Relaxed structures: I4/mcm Zr2Si(001) on I4/mcm Hf2Si(001)

1 cell of Zr2Si(001) on 1 of Hf2Si(001), with [010] along [100]; the film is strained by −1.2% and −1.2% in the plane and +1.0% along its normal. The learned potential PET-MAD placed the film on the substrate, for up to three pairs of terminations. DFT then relaxed up to 6 Å on each side of the interface, with the rest of the substrate held and the rest of the film rigid, and the same atoms of each slab alone.

The interface (20 Hf, 20 Si and 20 Zr atoms), relaxed in r2SCAN+rVV10:
60
Lattice="6.5379 0 0 0 6.5379 0 0 0 38.4" pbc="T T F"
Si 6.536 0.005 6.898
Si 3.271 3.27 6.897
Hf 2.174 1.095 8.036
Hf 5.445 2.179 8.042
Hf 1.094 4.365 8.033
Hf 4.362 5.445 8.035
Si 0.001 0 9.347
Si 3.267 3.271 9.347
Hf 4.286 1.019 10.619
Hf 1.018 2.25 10.621
Hf 5.519 4.287 10.62
Hf 2.249 5.52 10.622
Si 0 0 11.932
Si 3.269 3.269 11.932
Hf 2.246 1.023 13.221
Hf 5.515 2.246 13.221
Hf 1.023 4.292 13.221
Hf 4.292 5.515 13.221
Si 0 0 14.494
Si 3.269 3.269 14.494
Hf 4.294 1.025 15.793
Hf 1.025 2.243 15.793
Hf 5.512 4.294 15.793
Hf 2.243 5.512 15.793
Si 0 0 17.083
Si 3.268 3.268 17.083
Hf 2.24 1.028 18.359
Hf 5.508 2.239 18.36
Hf 1.029 4.297 18.359
Hf 4.297 5.508 18.359
Si 3.269 3.268 19.668
Si -0.001 6.537 19.667
Zr 4.291 1.022 20.983
Zr 1.022 2.245 20.983
Zr 5.514 4.291 20.983
Zr 2.245 5.514 20.984
Si 3.269 3.268 22.316
Si 6.537 6.537 22.318
Zr 2.243 1.026 23.652
Zr 5.51 2.242 23.652
Zr 1.027 4.293 23.652
Zr 4.294 5.51 23.652
Si 3.269 3.268 24.975
Si 6.537 6.537 24.96
Zr 4.304 1.025 26.304
Zr 1.023 2.233 26.299
Zr 5.512 4.304 26.303
Zr 2.235 5.511 26.302
Si 3.269 3.268 27.638
Si 0.001 6.537 27.648
Zr 2.229 1.041 28.988
Zr 5.498 2.229 28.989
Zr 1.04 4.308 28.99
Zr 4.307 5.497 28.989
Si 6.537 0.001 30.276
Si 3.269 3.269 30.281
Zr 4.3 1.027 31.53
Zr 1.027 2.238 31.53
Zr 5.502 4.304 31.53
Zr 2.236 5.511 31.53

The strained slab of I4/mcm Zr2Si(001) alone (10 Si and 20 Zr atoms), relaxed in r2SCAN+rVV10:
30
Lattice="6.5379 0 0 0 6.5379 0 0 0 25.6" pbc="T T F"
Si 3.266 3.266 6.95
Si 6.535 6.536 6.951
Zr 4.334 1.066 8.084
Zr 1.066 2.198 8.084
Zr 5.467 4.335 8.084
Zr 2.197 5.467 8.083
Si 3.266 3.267 9.405
Si 6.535 6.535 9.407
Zr 2.242 1.023 10.725
Zr 5.509 2.243 10.725
Zr 1.023 4.291 10.725
Zr 4.29 5.51 10.725
Si 3.267 3.266 12.083
Si 6.535 6.535 12.068
Zr 4.302 1.023 13.411
Zr 1.02 2.232 13.407
Zr 5.51 4.302 13.41
Zr 2.232 5.509 13.41
Si 3.266 3.266 14.746
Si 6.537 6.535 14.756
Zr 2.227 1.04 16.096
Zr 5.495 2.228 16.097
Zr 1.037 4.306 16.098
Zr 4.305 5.495 16.097
Si 3.266 3.267 17.389
Si 6.534 6.537 17.384
Zr 4.297 1.026 18.638
Zr 1.025 2.236 18.637
Zr 5.499 4.302 18.638
Zr 2.234 5.509 18.638

The interface (20 Hf, 20 Si and 20 Zr atoms), relaxed in r2SCAN+rVV10:
60
Lattice="6.5379 0 0 0 6.5379 0 0 0 40.32" pbc="T T F"
Si 3.275 3.272 7.258
Hf 2.204 1.096 8.47
Hf 5.445 2.21 8.476
Hf 1.098 4.335 8.469
Hf 4.327 5.446 8.475
Si 0.001 0 9.668
Si 3.268 3.27 9.729
Hf 4.293 1.018 10.97
Hf 1.019 2.244 10.973
Hf 5.521 4.294 10.972
Hf 2.244 5.521 10.975
Si 0.001 0 12.268
Si 3.271 3.269 12.302
Hf 2.246 1.023 13.575
Hf 5.515 2.246 13.575
Hf 1.023 4.292 13.575
Hf 4.292 5.515 13.575
Si 0 0 14.847
Si 3.269 3.269 14.855
Hf 4.295 1.025 16.136
Hf 1.025 2.242 16.136
Hf 5.512 4.295 16.137
Hf 2.242 5.512 16.137
Si -0.001 0 17.429
Si 3.268 3.269 17.432
Hf 2.239 1.029 18.713
Hf 5.508 2.24 18.713
Hf 1.028 4.298 18.713
Hf 4.297 5.509 18.713
Si 6.537 0 20.015
Si 3.268 3.269 20.017
Zr 4.291 1.022 21.331
Zr 1.021 2.246 21.331
Zr 5.515 4.291 21.33
Zr 2.245 5.515 21.331
Si 6.537 0 22.667
Si 3.268 3.269 22.666
Zr 2.241 1.027 23.998
Zr 5.509 2.242 23.998
Zr 1.026 4.295 23.998
Zr 4.294 5.51 23.998
Si 3.268 3.269 25.329
Si 6.537 6.537 25.314
Zr 1.022 2.234 26.646
Zr 5.511 4.304 26.65
Zr 2.234 5.512 26.649
Zr 4.303 1.026 26.651
Si 0 0 27.962
Si 3.268 3.269 27.994
Zr 2.236 1.031 29.331
Zr 5.508 2.237 29.33
Zr 1.03 4.302 29.335
Zr 4.299 5.509 29.331
Si 6.536 0.003 30.63
Si 3.269 3.271 30.637
Zr 4.32 1.061 31.913
Zr 1.059 2.216 31.917
Zr 5.475 4.324 31.919
Zr 2.21 5.477 31.919
Si 6.534 0.005 33.088

The strained slab of I4/mcm Zr2Si(001) alone (10 Si and 20 Zr atoms), relaxed in r2SCAN+rVV10:
30
Lattice="6.5379 0 0 0 6.5379 0 0 0 25.92" pbc="T T F"
Si 6.534 0 6.494
Zr 4.31 1.068 7.685
Zr 1.066 2.222 7.685
Zr 5.463 4.314 7.684
Zr 2.219 5.467 7.685
Si 6.534 6.537 8.946
Si 3.265 3.268 8.952
Zr 2.23 1.028 10.267
Zr 5.505 2.233 10.267
Zr 1.025 4.303 10.268
Zr 4.3 5.508 10.268
Si 3.265 3.268 11.627
Si 6.534 6.537 11.639
Zr 4.301 1.025 12.963
Zr 1.019 2.233 12.959
Zr 5.509 4.304 12.962
Zr 2.231 5.511 12.962
Si 3.265 3.268 14.307
Si 6.535 6.537 14.274
Zr 2.233 1.03 15.644
Zr 5.505 2.236 15.643
Zr 1.027 4.301 15.648
Zr 4.297 5.508 15.644
Si 6.533 0.002 16.943
Si 3.266 3.27 16.95
Zr 4.318 1.06 18.225
Zr 1.056 2.216 18.229
Zr 5.472 4.323 18.232
Zr 2.207 5.476 18.232
Si 6.532 0.004 19.401

The interface (20 Hf, 20 Si and 20 Zr atoms), relaxed in r2SCAN+rVV10:
60
Lattice="6.5379 0 0 0 6.5379 0 0 0 38.4" pbc="T T F"
Hf 4.332 1.062 6.908
Hf 1.061 2.208 6.912
Hf 5.475 4.332 6.912
Hf 2.209 5.481 6.914
Si 6.537 0 8.131
Si 3.27 3.268 8.131
Hf 2.243 1.027 9.387
Hf 5.511 2.243 9.389
Hf 1.025 4.297 9.386
Hf 4.296 5.51 9.387
Si 0.002 0 10.696
Si 3.27 3.268 10.697
Hf 4.292 1.023 11.996
Hf 1.023 2.246 11.996
Hf 5.515 4.292 11.996
Hf 2.246 5.515 11.996
Si 0 0 13.271
Si 3.268 3.269 13.271
Hf 2.242 1.026 14.556
Hf 5.511 2.242 14.556
Hf 1.026 4.295 14.556
Hf 4.294 5.512 14.556
Si 6.537 0 15.849
Si 3.268 3.269 15.85
Hf 4.297 1.029 17.132
Hf 1.028 2.239 17.131
Hf 5.507 4.298 17.131
Hf 2.238 5.508 17.132
Si 6.536 0 18.434
Si 3.268 3.268 18.433
Zr 2.245 1.022 19.751
Zr 5.513 2.246 19.751
Zr 1.021 4.291 19.75
Zr 4.29 5.514 19.751
Si 3.267 3.268 21.086
Si 6.536 6.537 21.084
Zr 4.296 1.027 22.417
Zr 1.025 2.24 22.417
Zr 5.509 4.296 22.417
Zr 2.238 5.51 22.416
Si 3.267 3.268 23.747
Si 6.536 6.537 23.755
Zr 2.242 1.035 25.072
Zr 5.502 2.242 25.072
Zr 1.034 4.294 25.073
Zr 4.29 5.503 25.069
Si 3.268 3.268 26.413
Si 6.535 6.537 26.398
Zr 4.293 1.022 27.756
Zr 1.02 2.245 27.754
Zr 5.512 4.294 27.754
Zr 2.243 5.514 27.754
Si 6.537 0 29.056
Si 3.266 3.271 29.055
Zr 2.189 1.078 30.408
Zr 5.459 2.191 30.405
Zr 1.077 4.347 30.409
Zr 4.343 5.462 30.408
Si 6.534 0.002 31.523
Si 3.267 3.27 31.523

The strained slab of I4/mcm Zr2Si(001) alone (10 Si and 20 Zr atoms), relaxed in r2SCAN+rVV10:
30
Lattice="6.5379 0 0 0 6.5379 0 0 0 25.6" pbc="T T F"
Zr 2.214 1.048 6.926
Zr 5.482 2.219 6.926
Zr 1.044 4.316 6.926
Zr 4.312 5.487 6.926
Si 3.263 3.268 8.174
Si 6.532 6.537 8.171
Zr 4.299 1.033 9.499
Zr 1.029 2.232 9.499
Zr 5.498 4.303 9.499
Zr 2.227 5.502 9.499
Si 3.263 3.267 10.853
Si 6.532 6.536 10.862
Zr 2.238 1.034 12.192
Zr 5.498 2.242 12.192
Zr 1.03 4.293 12.193
Zr 4.286 5.502 12.189
Si 3.264 3.268 13.534
Si 6.532 6.536 13.519
Zr 4.289 1.022 14.877
Zr 1.017 2.244 14.874
Zr 5.508 4.293 14.874
Zr 2.239 5.513 14.875
Si 3.262 3.27 16.175
Si 6.533 6.537 16.176
Zr 2.185 1.077 17.528
Zr 5.455 2.191 17.526
Zr 1.073 4.347 17.53
Zr 4.339 5.462 17.529
Si 6.531 0.002 18.643
Si 3.264 3.27 18.643
